Relaxed surfaces of TlHfAsO5 (Pna21)

Miller indices refer to the conventional cell with roughly a = 13.7 Å, b = 6.8 Å, c = 11.3 Å. A slab's termination, or an adsorbate's site, needn't be the most stable one. Unless it was free, the lattice is the bulk crystal's, which may come from another functional.

A (201) slab (16 As, 16 Hf, 80 O and 16 Tl atoms), relaxed in r2SCAN with the first 52 atoms held:
128
Lattice="6.8436 0 0 0 26.3944 0 0 0 26.0651" pbc="T T F"
O 0.016 4.01 10.859
O 3.406 17.207 10.859
O 6.583 10.306 10.966
O 3.682 23.503 10.966
As 1.101 5.036 11.638
As 2.32 18.233 11.638
Hf 5.06 11.545 11.716
Hf 5.205 24.742 11.716
Tl 4.721 2.381 11.84
Tl 5.544 15.578 11.84
Tl 2.123 8.776 12.175
Tl 1.299 21.973 12.175
O 3.618 12.909 12.429
O 6.647 26.106 12.429
O 0.242 6.197 12.506
O 3.18 19.394 12.506
O 2.112 4.129 12.645
O 1.31 17.326 12.645
O 6.466 12.64 12.711
O 3.8 25.838 12.711
O 4.732 10.297 13.354
O 5.533 23.494 13.354
O 0.26 2.014 13.755
O 3.161 15.211 13.755
As 0.054 0.349 13.972
As 3.368 13.546 13.972
O 6.827 8.658 14.073
O 3.438 21.855 14.073
O 3.254 1.905 14.217
O 0.168 15.103 14.217
O 4.821 6.445 14.282
O 5.444 19.642 14.282
Hf 1.783 3.251 14.508
Hf 1.638 16.448 14.508
Hf 0.038 6.531 14.616
O 2.143 6.961 14.582
As 5.742 9.822 14.624
Hf 6.806 13.154 14.576
Hf 3.384 19.728 14.616
O 1.279 20.158 14.582
As 4.523 23.019 14.624
Hf 3.459 26.351 14.576
O 2.022 12.818 14.654
O 1.4 26.015 14.654
O 5.564 0.124 14.973
O 0.378 4.639 15.021
O 4.701 13.322 14.973
O 3.044 17.837 15.021
As 3.476 6.176 15.242
As 6.79 19.373 15.242
O 6.602 11.128 15.253
O 3.663 24.325 15.253
O 4.309 0.454 7.616
As 3.391 3.803 7.609
O 5.957 13.651 7.616
As 0.031 17.001 7.609
O 3.133 5.562 7.818
O 0.289 18.759 7.818
O 3.549 12.132 8.03
O 6.716 25.33 8.03
O 0.223 5.462 8.247
O 3.198 18.66 8.247
As 5.626 0.144 8.547
O 2.939 8.292 8.516
O 5.432 9.975 8.457
As 4.64 13.341 8.547
O 0.483 21.489 8.516
O 4.833 23.172 8.457
O 1.995 3.262 8.602
O 1.427 16.459 8.602
O 4.796 3.704 8.718
Hf 1.758 6.68 8.711
O 1.296 10.605 8.736
O 5.47 16.902 8.718
Hf 1.664 19.877 8.711
O 2.126 23.802 8.736
O 6.62 1.526 8.766
Hf 3.388 10.209 8.812
O 3.646 14.724 8.766
Hf 0.034 23.406 8.812
Hf 6.834 3.571 8.863
Hf 3.431 16.768 8.863
Tl 2.336 0.279 9.266
Tl 1.086 13.477 9.266
O 0.315 8.104 9.396
As 6.823 9.769 9.374
O 3.106 21.301 9.396
As 3.442 22.966 9.374
Tl 4.992 6.532 9.687
Tl 5.273 19.729 9.687
O 5.177 12.867 10.105
O 5.089 26.065 10.105
O 2.071 5.899 10.548
O 1.351 19.096 10.548
O 3.636 10.423 10.682
O 6.629 23.62 10.682
O 3.228 4.513 15.402
O 0.194 17.71 15.402
O 4.721 9.32 15.903
O 5.545 22.517 15.903
Tl 5.28 2.793 16.238
Tl 4.986 15.99 16.238
O 1.421 2.421 16.39
O 2.001 15.619 16.39
O 6.536 7.149 16.526
O 3.729 20.346 16.526
O 3.44 0.484 16.696
O 6.825 13.681 16.696
O 3.715 6.656 16.857
O 6.55 19.853 16.857
Hf 5.065 8.108 17.402
Hf 5.201 21.305 17.402
As 2.203 1.328 17.514
Tl 4.384 12.289 17.508
As 1.219 14.525 17.514
Tl 5.881 25.486 17.508
O 1.035 0.328 18.134
Tl 1.795 4.463 18.056
O 2.387 13.525 18.134
Tl 1.627 17.66 18.056
Tl 1.49 8.644 18.466
Tl 1.931 21.841 18.466
O 2.922 2.432 18.563
O 3.424 8.766 18.56
O 0.5 15.629 18.563
O 6.841 21.964 18.56
O 6.412 8.783 18.798
O 3.853 21.98 18.798

A (210) slab (24 As, 24 Hf, 120 O and 24 Tl atoms), relaxed in r2SCAN with the first 88 atoms held:
192
Lattice="11.281 0 0 0 19.3637 0 0 0 29.4467" pbc="T T F"
O 4.322 0.022 11.781
O 5.481 7.338 11.929
O 8.705 7.31 11.851
Tl 0.74 7.425 11.873
O 1.42 0.138 12.061
O 9.989 4.948 12.057
O 1.624 4.722 12.196
O 4.405 9.845 12.178
Tl 6.381 12.543 12.15
O 11.122 12.487 12.236
O 7.208 18.994 12.16
O 3.064 12.565 12.265
O 8.705 16.502 12.341
O 7.265 4.982 12.41
O 1.567 10.073 12.446
O 5.481 16.58 12.369
O 10.045 19.222 12.428
O 4.348 4.756 12.549
O 7.061 9.566 12.544
Tl 0.74 16.524 12.456
Tl 6.381 2.279 12.733
O 11.122 2.365 12.677
O 3.064 2.393 12.755
O 9.962 9.681 12.825
As 0.11 0.734 12.95
As 2.905 4.049 13.058
Hf 0.088 10.861 13.523
Hf 8.509 18.272 13.518
Hf 5.728 6.052 13.556
Hf 8.509 8.488 13.62
As 2.905 12.869 13.92
As 5.75 16.308 14
O 2.652 14.525 14.146
O 7.208 7.131 14.343
O 6.078 14.678 14.256
Tl 3.52 0.095 14.495
O 0.437 0.48 14.58
O 10.045 7.399 14.571
O 1.624 12.008 14.593
O 4.348 12.36 14.627
Tl 9.16 14.763 14.64
O 7.061 17.197 14.596
O 8.293 0.589 14.733
O 2.652 4.277 14.714
O 4.322 6.752 14.735
O 9.962 17.478 14.711
Tl 3.52 9.467 14.806
O 9.989 11.869 14.82
O 6.078 4.386 14.867
O 1.42 7.033 14.85
O 7.265 12.222 14.853
O 4.405 16.831 14.876
Tl 9.16 4.771 14.951
O 1.567 17.099 15.104
O 0.437 9.551 15.191
O 8.293 9.705 15.3
As 0.11 7.921 15.447
As 8.545 11.361 15.527
Hf 2.869 15.742 15.826
Hf 2.869 5.957 15.929
Hf 5.728 13.369 15.923
Hf 0.088 18.177 15.891
As 8.545 0.817 16.389
As 5.75 4.132 16.497
O 4.322 14.549 16.622
O 8.705 2.473 16.692
Tl 0.74 2.587 16.714
O 5.481 2.501 16.77
O 9.989 0.11 16.898
O 1.42 14.664 16.902
O 4.405 5.008 17.018
Tl 6.381 7.705 16.991
O 7.208 14.156 17.001
O 1.624 19.248 17.037
O 11.122 7.65 17.077
O 3.064 7.728 17.106
O 5.481 11.743 17.21
O 8.705 11.665 17.182
O 7.265 0.144 17.251
O 1.567 5.236 17.287
Tl 0.74 11.687 17.296
O 10.045 14.385 17.269
O 7.061 4.728 17.385
O 4.348 19.282 17.389
O 11.122 16.891 17.518
Tl 6.381 16.805 17.574
O 3.064 16.92 17.596
O 9.962 4.844 17.666
Tl 7.53 8.191 6.794
O 4.79 1.47 7.343
Tl 0.872 1.604 7.557
O 9.634 1.58 7.55
O 9.542 4.691 7.616
O 4.858 9.93 7.738
O 7.038 12.97 7.823
O 7.676 10.101 8.025
O 1.669 16.875 7.962
O 10.094 14.615 8.203
O 9.856 7.39 8.313
Hf 8.792 2.974 8.429
O 4.622 7.193 8.447
Hf 6.306 11.316 8.685
As 5.498 1.617 8.789
O 6.836 2.711 8.829
As 9.922 5.841 8.802
As 4.463 8.765 8.859
Hf 8.587 13.327 8.962
Hf 0.168 15.716 9.009
As 2.615 17.557 9.264
O 2.36 19.232 9.395
O 6.172 0.224 9.523
O 4.246 17.273 9.532
O 10.207 12.21 9.606
Tl 3.864 5.015 9.68
O 0.003 5.322 9.662
Tl 9.004 0.062 9.774
O 3.105 9.129 9.8
O 8.453 5.48 9.859
Tl 9.313 9.628 9.861
O 4.412 2.237 9.993
O 5.916 9.16 10.006
O 4.555 11.682 9.993
O 1.502 11.773 10.009
O 10.043 16.719 10.027
O 7.294 17.104 9.98
O 9.797 2.869 10.087
O 7.598 11.918 10.099
O 1.499 2.543 10.228
Tl 3.976 14.178 10.229
O 0.645 14.279 10.326
O 1.728 16.642 10.386
O 8.24 14.607 10.471
As 0.203 12.648 10.596
As 8.518 16.251 10.702
Hf 2.873 1.221 10.949
Hf 0.078 3.635 11.048
Hf 2.985 10.823 11.038
Hf 5.713 18.244 11.01
As 8.565 5.667 11.596
As 5.74 8.965 11.714
As 0.1 15.265 17.733
As 2.925 18.563 17.851
Hf 5.719 1.231 18.399
Hf 0.072 5.985 18.436
Hf 8.626 13.407 18.409
Hf 8.514 3.645 18.497
As 2.878 7.979 18.745
As 5.844 11.581 18.851
O 2.6 9.622 18.975
O 7.369 7.588 19.061
O 6.285 9.95 19.121
O 7.139 2.323 19.219
Tl 9.616 10.051 19.217
O 1.957 12.312 19.347
O 4.157 1.997 19.36
O 4.402 7.511 19.42
O 7.142 12.457 19.438
O 0.275 15.069 19.441
O 10.052 2.63 19.454
O 1.653 7.126 19.466
O 10.196 12.548 19.454
Tl 3.673 14.602 19.586
O 8.746 15.101 19.647
O 2.813 18.75 19.588
Tl 3.364 4.804 19.673
O 4.566 12.02 19.841
O 5.643 18.907 19.785
Tl 9.505 19.215 19.766
O 0.532 4.642 19.923
O 9.886 6.957 19.915
O 8 4.998 20.052
As 8.255 6.672 20.182
Hf 5.808 8.514 20.438
Hf 2.946 10.902 20.485
O 1.196 2.155 20.618
As 10.104 15.465 20.588
As 4.282 18.389 20.645
As 11.139 3.249 20.658
Hf 0.665 12.913 20.762
Hf 3.152 1.892 21.018
O 10.263 17.037 20.999
O 4.215 16.839 21.134
O 4.453 9.615 21.243
O 2.035 14.129 21.421
O 7.31 7.355 21.485
O 1.397 11.26 21.623
O 10.498 14.299 21.708
O 3.902 0.175 21.831
O 3.994 3.287 21.896
Tl 6.513 3.262 21.889
O 10.431 3.396 22.103
Tl 1.889 16.039 22.653

A (201) slab (16 As, 16 Hf, 80 O and 16 Tl atoms), relaxed in r2SCAN with the first 52 atoms held:
128
Lattice="6.8436 0 0 0 26.3944 0 0 0 26.7085" pbc="T T F"
O 5.444 0.356 11.347
O 3.254 9.014 11.282
O 4.821 13.553 11.347
O 0.168 22.211 11.282
O 1.279 0.872 11.647
Hf 3.459 7.065 11.641
Hf 1.783 10.359 11.573
O 2.143 14.069 11.647
Hf 6.806 20.262 11.641
Hf 1.638 23.556 11.573
Hf 3.384 0.442 11.681
As 4.523 3.733 11.689
O 1.4 6.729 11.719
Hf 0.038 13.639 11.681
As 5.742 16.93 11.689
O 2.022 19.926 11.719
O 5.564 7.233 12.038
O 4.701 20.43 12.038
O 0.378 11.748 12.086
O 3.044 24.945 12.086
As 6.79 0.087 12.307
O 3.663 5.039 12.318
As 3.476 13.284 12.307
O 6.602 18.236 12.318
O 3.226 11.621 12.454
O 0.196 24.818 12.454
O 5.479 3.15 12.955
O 4.786 16.348 12.955
Tl 5.352 10.039 13.354
Tl 4.913 23.237 13.354
Tl 1.491 3.334 13.529
O 1.364 9.445 13.456
Tl 1.931 16.532 13.529
O 2.057 22.642 13.456
O 3.59 1.022 13.576
O 6.675 14.22 13.576
O 3.406 7.564 13.779
O 0.016 20.761 13.779
O 6.583 0.662 13.885
O 3.682 13.86 13.885
Hf 5.06 1.902 14.635
As 2.32 8.59 14.557
Hf 5.205 15.099 14.635
As 1.101 21.787 14.557
Tl 5.544 5.935 14.759
Tl 4.721 19.132 14.759
Tl 1.299 12.33 15.094
Tl 2.123 25.527 15.094
O 3.618 3.266 15.348
O 6.647 16.463 15.348
O 3.18 9.751 15.426
O 0.242 22.948 15.426
O 4.102 4.916 7.475
O 3.708 18.228 7.451
Tl 4.916 0.275 7.576
O 0.31 11.596 7.559
O 3.124 24.842 7.57
O 6.668 17.982 7.738
O 0.168 4.844 7.823
Tl 1.783 18.148 7.84
Tl 2.158 5.359 8.048
O 0.742 0.002 8.096
O 2.614 13.267 8.143
As 1.308 12.308 8.649
As 2.045 25.495 8.65
Tl 4.857 11.52 8.813
Hf 5.397 5.433 8.894
Hf 5.125 18.648 8.871
Tl 2.123 15.276 9.229
Tl 5.734 22.956 9.231
Tl 1.082 2.229 9.341
O 6.654 6.951 9.49
O 3.582 19.959 9.492
O 3.021 0.194 9.582
O 0.368 13.445 9.581
O 2.014 11.194 9.735
O 6.371 19.907 9.74
O 1.355 24.306 9.694
O 3.792 6.372 9.79
O 5.575 4.117 10.4
O 4.765 17.403 10.36
O 3.183 22.312 10.821
O 0.215 9.179 10.924
As 3.37 20.648 11.026
O 3.459 2.57 11.096
As 0.059 7.521 11.056
O 6.802 15.784 11.085
O 6.524 3.158 15.521
O 1.268 7.67 15.516
O 3.731 16.334 15.496
O 2.139 20.843 15.482
O 4.986 0.688 16.209
O 5.314 13.847 16.183
O 0.323 18.794 16.724
O 3.068 5.591 16.771
As 3.364 3.924 16.905
As 0.049 17.132 16.911
O 3.431 12.132 17.207
O 0.055 25.404 17.278
Hf 6.826 3.391 17.408
Hf 1.519 6.989 17.408
Hf 3.299 10.1 17.408
Hf 3.441 16.595 17.394
Hf 1.889 20.154 17.397
Hf 0.167 23.305 17.407
O 5.003 23.264 17.426
O 2.237 23.676 17.365
O 2.047 3.122 17.547
O 1.365 16.311 17.539
O 5.281 9.943 17.633
O 1.251 10.343 17.56
O 3.002 18.531 17.607
As 5.704 0.162 17.716
O 0.357 5.37 17.723
As 4.58 13.347 17.683
O 4.781 3.783 17.795
O 5.473 16.907 17.771
O 2.994 8.167 18.032
O 3.632 14.693 18.122
O 3.357 21.303 18.091
O 0.545 21.496 18.05
O 6.594 1.558 18.182
O 0.115 8.061 18.338
As 3.546 23.028 18.366
As 6.753 9.876 18.617
O 5.652 12.772 18.753
O 4.607 26.02 18.782
Tl 5.031 6.607 19.047

A (201) slab (16 As, 16 Hf, 80 O and 16 Tl atoms), relaxed in r2SCAN with the first 52 atoms held:
128
Lattice="6.8436 0 0 0 26.3944 0 0 0 26.7085" pbc="T T F"
O 5.444 0.356 11.347
O 3.254 9.014 11.282
O 4.821 13.553 11.347
O 0.168 22.211 11.282
O 1.279 0.872 11.647
Hf 3.459 7.065 11.641
Hf 1.783 10.359 11.573
O 2.143 14.069 11.647
Hf 6.806 20.262 11.641
Hf 1.638 23.556 11.573
Hf 3.384 0.442 11.681
As 4.523 3.733 11.689
O 1.4 6.729 11.719
Hf 0.038 13.639 11.681
As 5.742 16.93 11.689
O 2.022 19.926 11.719
O 5.564 7.233 12.038
O 4.701 20.43 12.038
O 0.378 11.748 12.086
O 3.044 24.945 12.086
As 6.79 0.087 12.307
O 3.663 5.039 12.318
As 3.476 13.284 12.307
O 6.602 18.236 12.318
O 3.226 11.621 12.454
O 0.196 24.818 12.454
O 5.479 3.15 12.955
O 4.786 16.348 12.955
Tl 5.352 10.039 13.354
Tl 4.913 23.237 13.354
Tl 1.491 3.334 13.529
O 1.364 9.445 13.456
Tl 1.931 16.532 13.529
O 2.057 22.642 13.456
O 3.59 1.022 13.576
O 6.675 14.22 13.576
O 3.406 7.564 13.779
O 0.016 20.761 13.779
O 6.583 0.662 13.885
O 3.682 13.86 13.885
Hf 5.06 1.902 14.635
As 2.32 8.59 14.557
Hf 5.205 15.099 14.635
As 1.101 21.787 14.557
Tl 5.544 5.935 14.759
Tl 4.721 19.132 14.759
Tl 1.299 12.33 15.094
Tl 2.123 25.527 15.094
O 3.618 3.266 15.348
O 6.647 16.463 15.348
O 3.18 9.751 15.426
O 0.242 22.948 15.426
O 3.729 18.24 7.446
O 4.123 4.941 7.46
Tl 4.916 0.243 7.566
O 0.313 11.593 7.556
O 3.113 24.843 7.56
O 6.648 18.007 7.714
O 0.211 4.865 7.848
Tl 1.781 18.211 7.853
Tl 2.192 5.315 8.043
O 0.74 0.004 8.102
O 2.615 13.262 8.145
As 1.306 12.307 8.65
As 2.042 25.49 8.651
Tl 4.85 11.569 8.795
Hf 5.412 5.444 8.904
Hf 5.126 18.649 8.864
Tl 2.135 15.291 9.222
Tl 5.78 22.833 9.184
Tl 1.087 2.204 9.341
O 6.644 6.964 9.495
O 3.581 19.973 9.488
O 3.016 0.194 9.58
O 0.36 13.435 9.583
O 2.01 11.188 9.736
O 6.372 19.93 9.737
O 1.356 24.3 9.691
O 3.785 6.351 9.786
O 5.578 4.125 10.402
O 4.767 17.404 10.362
O 3.183 22.315 10.829
O 0.211 9.183 10.929
As 3.369 20.65 11.026
O 3.464 2.572 11.088
As 0.06 7.528 11.062
O 6.805 15.783 11.092
O 6.525 3.159 15.518
O 1.269 7.668 15.515
O 3.734 16.333 15.5
O 2.14 20.846 15.485
O 4.984 0.69 16.209
O 5.316 13.845 16.185
O 0.325 18.792 16.727
O 3.071 5.591 16.77
As 3.365 3.925 16.905
As 0.05 17.129 16.911
O 3.434 12.131 17.211
O 0.052 25.402 17.27
Hf 6.827 3.392 17.406
Hf 1.52 6.989 17.408
Hf 3.3 10.1 17.408
Hf 3.443 16.594 17.397
Hf 1.886 20.15 17.396
Hf 0.164 23.302 17.406
O 5.001 23.264 17.444
O 2.233 23.677 17.381
O 2.048 3.123 17.547
O 1.366 16.309 17.54
O 5.282 9.94 17.632
O 1.252 10.341 17.56
O 3.003 18.531 17.607
As 5.705 0.162 17.714
O 0.358 5.37 17.722
As 4.583 13.346 17.684
O 4.783 3.781 17.794
O 5.475 16.905 17.773
O 2.996 8.166 18.033
O 0.541 21.493 18.046
O 3.635 14.692 18.126
O 3.352 21.301 18.103
O 6.598 1.557 18.178
O 0.116 8.059 18.34
As 3.541 23.025 18.378
As 6.753 9.876 18.618
O 5.654 12.769 18.754
O 4.61 26.023 18.783
Tl 5.031 6.609 19.048

A (100) slab (16 As, 16 Hf, 80 O and 16 Tl atoms), relaxed in r2SCAN with the first 50 atoms held:
128
Lattice="11.281 0 0 0 13.6871 0 0 0 28.6973" pbc="T T F"
O 8.293 1.31 11.754
O 8.293 8.154 11.754
O 9.989 3.18 12.946
O 1.624 3.438 12.884
O 9.989 10.024 12.946
O 1.624 10.282 12.884
As 2.905 4.523 13.017
As 2.905 11.367 13.017
As 8.545 2.32 13.086
As 8.545 9.164 13.086
O 7.265 3.406 13.219
O 4.348 3.663 13.157
O 7.265 10.249 13.219
O 4.348 10.507 13.157
O 2.652 5.533 14.349
O 2.652 12.377 14.349
O 5.481 1.4 14.546
O 8.705 1.364 14.471
O 6.078 5.564 14.535
O 5.481 8.243 14.546
O 8.705 8.208 14.471
O 6.078 12.408 14.535
Tl 0.74 1.299 14.568
Tl 0.74 8.143 14.568
Hf 5.728 3.459 14.787
Hf 5.728 10.303 14.787
Tl 9.16 5.352 14.866
Tl 9.16 12.196 14.866
As 5.75 0.054 15.507
As 5.75 6.898 15.507
O 7.208 3.254 16.105
O 4.322 3.8 16.115
O 7.208 10.097 16.105
O 4.322 10.643 16.115
O 1.42 3.682 16.395
Hf 2.869 5.205 16.397
O 1.42 10.526 16.395
Hf 2.869 12.049 16.397
O 10.045 3.226 16.457
O 4.405 6.647 16.495
O 10.045 10.069 16.457
O 4.405 13.491 16.495
O 7.061 0.26 16.557
Hf 8.509 1.783 16.555
O 7.061 7.104 16.557
Hf 8.509 8.627 16.555
O 9.962 0.378 16.837
O 1.567 6.675 16.846
O 9.962 7.221 16.837
O 1.567 13.519 16.846
Tl 8.179 9.416 6.352
Tl 10.359 0.394 7.042
O 5.392 9.072 7.527
O 5.907 11.884 7.481
O 5.548 2.188 7.558
Tl 1.373 9.516 7.58
O 2.706 11.379 7.6
O 8.797 1.959 7.708
Tl 9.477 4.432 7.844
O 6.217 5.014 7.759
O 7.863 7.67 7.825
Hf 5.63 0.171 8.128
Hf 5.846 7.093 8.236
As 5.774 10.469 8.437
As 5.756 3.573 8.538
O 3.982 6.534 8.694
O 7.325 10.205 9.072
O 4.13 13.579 9.211
O 4.288 3.791 9.348
O 6.971 0.301 9.42
Hf 2.816 11.91 9.398
O 1.256 6.578 9.527
O 1.294 13.348 9.458
O 9.954 0.224 9.59
Hf 8.477 1.741 9.623
O 6.959 3.254 9.675
Hf 2.818 5.232 9.711
O 9.813 6.887 9.718
Hf 8.389 8.426 9.696
O 4.667 10.726 9.685
O 1.499 3.766 9.933
O 9.906 9.713 9.947
O 6.407 7.555 9.974
O 1.593 10.384 10.015
O 9.834 3.197 10.06
As 0.035 13.604 10.544
As 11.245 6.769 10.612
Tl 3.738 8.584 11.19
Tl 3.385 1.409 11.254
Hf 0.068 3.4 11.284
Hf 0.037 10.177 11.253
O 0.417 1.279 11.475
O 11.039 12.255 11.5
O 11.127 5.441 11.637
O 0.338 8.103 11.567
O 3.076 12.337 11.649
O 3.139 5.544 11.657
Tl 6.582 5.473 11.73
Tl 6.434 12.493 11.657
As 0.125 3.462 17.433
As 0.081 10.399 17.417
Hf 0.137 0.107 18.129
Hf 0.101 6.769 18.187
O 11.119 11.751 18.349
O 0.431 2.148 18.436
O 3.078 4.779 18.44
O 11.091 4.792 18.403
Tl 5.959 4.91 18.425
Tl 3.523 8.563 18.364
Tl 6.296 11.156 18.384
O 0.131 9.094 18.549
O 8.487 9.14 18.584
O 3.144 11.711 18.55
O 8.176 1.912 18.664
As 8.396 0.525 19.558
O 1.67 6.867 19.623
As 9.734 8.906 19.729
O 4.397 6.684 19.789
O 10.076 7.279 19.815
O 9.96 0.15 19.855
As 2.974 5.797 19.863
As 2.831 12.584 19.929
O 1.51 13.563 19.871
O 7.127 13.347 20.034
Tl 3.028 2.595 20.051
O 9.814 9.966 20.925
O 2.781 4.705 21.097
O 3.806 12.449 21.19

A (011) slab (16 As, 16 Hf, 80 O and 16 Tl atoms), relaxed in r2SCAN with the first 56 atoms held:
128
Lattice="13.1946 0 0 0 13.6973 0 0 0 26.1699" pbc="T T F"
O 0.536 1.483 10.838
O 7.133 5.365 10.838
O 11.713 6.954 10.828
O 5.116 13.592 10.828
O 5.141 3.405 10.896
O 11.738 3.443 10.896
Tl 7.402 8.365 10.978
Tl 0.805 12.181 10.978
Hf 12.788 8.584 11.718
Hf 6.19 11.962 11.718
As 12.758 2.455 11.808
As 6.161 4.393 11.808
Tl 3.509 8.663 11.88
Tl 10.106 11.883 11.88
Tl 3.281 1.815 12.255
Tl 9.878 5.034 12.255
O 0.878 7.016 12.561
O 7.476 13.53 12.561
O 7.175 3.343 12.664
O 0.577 3.505 12.664
O 0.751 9.903 12.661
O 7.348 10.643 12.661
O 11.831 1.495 12.819
O 5.233 5.354 12.819
O 11.508 8.343 13.351
O 4.911 12.203 13.351
O 9.688 0.106 14.167
O 3.09 6.743 14.167
As 1.411 6.883 14.153
O 7.684 8.146 14.2
O 3.162 10.254 14.157
O 9.76 10.292 14.157
O 1.086 12.4 14.2
As 8.008 13.663 14.153
O 9.595 3.063 14.269
O 2.997 3.785 14.269
O 1.411 1.419 14.461
O 8.008 5.429 14.461
As 11.04 9.304 14.641
Hf 7.698 10.194 14.593
Hf 1.101 10.352 14.593
As 4.442 11.242 14.641
Hf 10.974 1.735 14.708
Hf 7.623 3.345 14.717
Hf 1.026 3.503 14.717
Hf 4.376 5.113 14.708
O 7.268 1.297 14.886
O 0.671 5.551 14.886
O 1.051 8.268 15.053
O 5.67 10.192 15.144
O 12.267 10.354 15.144
O 7.648 12.278 15.053
As 0.778 0.034 15.195
As 7.376 6.814 15.195
O 12.345 3.054 15.299
O 5.748 3.795 15.299
O 1.667 7.863 7.615
O 8.264 12.683 7.615
As 5.141 6.857 7.732
As 11.738 13.689 7.732
O 0.279 0.286 8.005
O 6.876 6.562 8.005
O 0.113 10.189 8.205
O 6.71 10.357 8.205
O 0.02 3.148 8.335
O 6.617 3.701 8.335
O 11.227 8.247 8.448
O 4.63 12.299 8.448
O 5.109 1.369 8.579
O 2.835 2.944 8.615
O 9.432 3.905 8.615
O 11.706 5.48 8.579
As 1.382 9.13 8.616
As 7.979 11.416 8.616
O 11.064 1.382 8.675
O 4.466 5.467 8.675
Hf 1.274 1.744 8.894
Hf 11.333 3.375 8.899
Hf 4.735 3.474 8.899
Hf 7.871 5.104 8.894
O 4.939 8.219 8.88
O 2.739 10.143 8.854
Hf 4.784 10.25 8.892
Hf 11.381 10.296 8.892
O 9.336 10.403 8.854
O 11.536 12.327 8.88
Tl 8.028 1.162 8.957
Tl 1.43 5.687 8.957
As 4.387 0.027 9.306
As 10.985 6.821 9.306
O 2.731 0.283 9.572
O 9.328 6.565 9.572
O 1.002 8.561 10.194
O 7.599 11.985 10.194
O 11.702 10.008 10.77
O 5.105 10.537 10.77
O 12.326 0.179 15.509
O 5.729 6.67 15.509
O 10.61 8.231 15.871
O 4.012 12.315 15.871
O 8.094 9.875 16.615
O 1.497 10.671 16.615
O 10.215 1.589 16.733
O 3.618 5.26 16.733
O 8.174 6.939 16.707
O 1.576 13.607 16.707
O 1.636 3.251 16.765
O 8.233 3.598 16.765
Tl 3.707 8.341 16.851
Tl 10.304 12.204 16.851
Hf 9.466 8.738 17.45
Hf 2.868 11.808 17.45
As 9.046 2.369 17.686
As 2.449 4.479 17.686
Tl 12.458 2.415 17.828
Tl 5.861 4.434 17.828
Tl 12.992 8.987 17.884
Tl 6.395 11.559 17.884
Tl 2.76 1.407 18.127
Tl 9.357 5.441 18.127
O 10.718 10.005 18.088
O 4.121 10.54 18.088
O 8.08 1.422 18.572
O 3.434 3.328 18.604
O 10.031 3.521 18.604
O 1.483 5.426 18.572
O 9.688 7.269 18.873
O 3.091 13.277 18.873
